Relaxed structures: P-3m1 Pr2O3(0001) on Pmn21 AgCd2GaS4(010)

4 cells of Pr2O3(0001) on 1 of AgCd2GaS4(010), with [1-100] along [001]; the film is strained by +4.8% and −1.7% in the plane and −1.9% along its normal. The learned potential PET-MAD placed the film on the substrate, for up to three pairs of terminations. DFT then relaxed up to 6 Å on each side of the interface, with the rest of the substrate held and the rest of the film rigid, and the same atoms of each slab alone.

The interface (8 Ag, 16 Cd, 8 Ga, 36 O, 24 Pr and 32 S atoms), relaxed in r2SCAN+rVV10:
124
Lattice="6.6091 0 0 0 8.1352 0 0 0 57.6" pbc="T T F"
S 6.037 2.192 6.901
S 6.035 5.959 6.911
Cd 3.757 2.042 7.676
Cd 3.752 6.091 7.684
Ga 0.026 4.073 7.98
S 2.34 4.066 7.954
Ag 6.53 0.011 8.105
S 2.523 0.002 8.415
S 5.902 4.068 10.203
Ag 3.346 4.065 10.314
S 5.591 0 10.535
Ga 3.315 0 10.553
S 2.567 1.896 11.532
Cd 0.03 2.056 11.54
Cd 0.03 6.079 11.54
S 2.567 6.239 11.532
Cd 3.335 2.011 13.955
S 5.872 2.171 13.963
S 5.872 5.964 13.963
Cd 3.335 6.124 13.955
Ga 0.011 4.068 14.985
S 2.287 4.068 14.972
Ag 0.008 0 15.086
S 2.542 0 15.27
S 5.847 4.068 17.127
Ag 3.312 4.068 17.311
Ga 3.316 0 17.413
S 5.591 0 17.425
S 2.567 1.896 18.435
Cd 0.03 2.056 18.442
Cd 0.03 6.079 18.442
S 2.567 6.239 18.435
Cd 3.335 2.011 20.858
S 5.872 2.171 20.865
S 5.872 5.964 20.865
Cd 3.335 6.124 20.858
Ga 0.011 4.068 21.887
S 2.287 4.068 21.875
Ag 0.008 0 21.989
S 2.542 0 22.173
S 5.847 4.068 24.03
Ag 3.312 4.068 24.213
Ga 3.316 0 24.315
S 5.591 0 24.327
S 2.567 1.896 25.337
Cd 0.03 2.056 25.345
Cd 0.03 6.079 25.345
S 2.567 6.239 25.337
Cd 3.313 2.029 27.764
S 5.849 2.164 27.756
S 5.849 5.971 27.756
Cd 3.313 6.105 27.764
S 2.261 4.067 28.804
Ga 6.596 4.068 28.754
Ag 6.586 0 28.919
S 2.515 0 29.032
S 5.774 4.067 30.887
Ag 3.211 4.066 31.214
Ga 3.231 8.134 31.189
S 5.532 8.134 31.264
Cd 0.122 2.066 32.04
Cd 0.121 6.068 32.042
S 2.633 1.859 32.297
S 2.633 6.274 32.297
O 6.168 2.057 34.187
O 6.168 6.079 34.189
O 2.745 4.067 34.465
Pr 5.124 0.001 34.839
Pr 5.002 4.067 34.988
Pr 1.78 2.12 35.15
Pr 1.782 6.012 35.15
O 2.857 8.134 35.371
O 0.536 4.066 36.438
O 0.177 0.003 36.463
O 4.004 2.37 36.485
O 4.003 5.763 36.486
Pr 2.669 0 37.905
Pr 5.938 2.026 37.974
Pr 2.753 4.067 37.981
Pr 5.937 6.107 37.974
O 1.649 2.009 38.487
O 1.648 6.125 38.486
O 4.865 8.134 38.61
O 4.979 4.067 38.687
O 2.631 -0.001 40.372
O 5.936 2.033 40.372
O 2.631 4.067 40.372
O 5.936 6.101 40.372
Pr 4.905 -0.001 40.991
Pr 1.601 2.033 40.991
Pr 4.905 4.067 40.991
Pr 1.601 6.101 40.991
O 3.755 2.031 42.447
O 0.45 4.065 42.447
O 3.755 6.099 42.447
O 0.45 8.132 42.447
Pr 2.601 0 43.904
Pr 5.906 2.034 43.904
Pr 2.601 4.068 43.904
Pr 5.906 6.101 43.904
O 1.572 2.033 44.524
O 4.877 4.066 44.524
O 1.572 6.1 44.524
O 4.877 8.134 44.524
O 2.582 0 46.316
O 5.886 2.034 46.316
O 2.582 4.068 46.316
O 5.886 6.101 46.316
Pr 1.556 2.032 46.973
Pr 4.861 4.066 46.973
Pr 1.556 6.1 46.973
Pr 4.861 8.134 46.973
O 0.352 0.003 48.464
O 3.657 2.037 48.464
O 0.352 4.071 48.464
O 3.657 6.104 48.464
Pr 5.677 2.033 50.014
Pr 2.373 4.067 50.014
Pr 5.677 6.101 50.014
Pr 2.373 8.134 50.014
O 1.349 2.032 50.622
O 4.653 4.066 50.622
O 1.349 6.099 50.622
O 4.653 8.133 50.622

The strained slab of P-3m1 Pr2O3(0001) alone (36 O and 24 Pr atoms), relaxed in r2SCAN+rVV10:
60
Lattice="6.6091 0 0 0 8.1352 0 0 0 30.24" pbc="T T F"
O 2.854 4.065 6.971
O 6.157 2.021 7.165
O 6.158 6.11 7.167
O 2.833 8.133 7.49
Pr 1.817 2.138 7.775
Pr 5.074 4.066 7.767
Pr 1.817 5.991 7.775
Pr 5.178 8.134 7.767
O 0.686 4.065 9.169
O 3.87 2.275 9.271
O 3.87 5.855 9.271
O 0.385 0 9.392
Pr 2.58 8.134 10.724
Pr 5.938 2.01 10.754
Pr 2.702 4.066 10.756
Pr 5.937 6.121 10.754
O 1.609 2.02 11.359
O 4.978 4.066 11.411
O 1.609 6.112 11.359
O 4.844 8.133 11.352
O 5.907 2.032 13.147
O 2.603 4.066 13.147
O 5.907 6.1 13.147
O 2.603 8.133 13.147
Pr 1.572 2.032 13.766
Pr 4.876 4.066 13.766
Pr 1.572 6.1 13.766
Pr 4.876 8.133 13.766
O 3.726 2.03 15.223
O 0.421 4.064 15.223
O 3.726 6.098 15.223
O 0.421 8.131 15.223
Pr 5.877 2.033 16.679
Pr 2.572 4.066 16.679
Pr 5.877 6.1 16.679
Pr 2.572 8.134 16.679
O 1.543 2.031 17.299
O 4.848 4.065 17.299
O 1.543 6.099 17.299
O 4.848 8.133 17.299
O 5.857 2.033 19.091
O 2.553 4.067 19.091
O 5.857 6.1 19.091
O 2.553 8.134 19.091
Pr 1.527 2.031 19.748
Pr 4.832 4.065 19.748
Pr 1.527 6.099 19.748
Pr 4.832 8.133 19.748
O 0.324 0.002 21.239
O 3.628 2.036 21.239
O 0.324 4.069 21.239
O 3.628 6.103 21.239
Pr 5.648 2.032 22.789
Pr 2.344 4.066 22.789
Pr 5.648 6.099 22.789
Pr 2.344 8.133 22.789
O 1.32 2.031 23.397
O 4.625 4.064 23.397
O 1.32 6.098 23.397
O 4.625 8.132 23.397
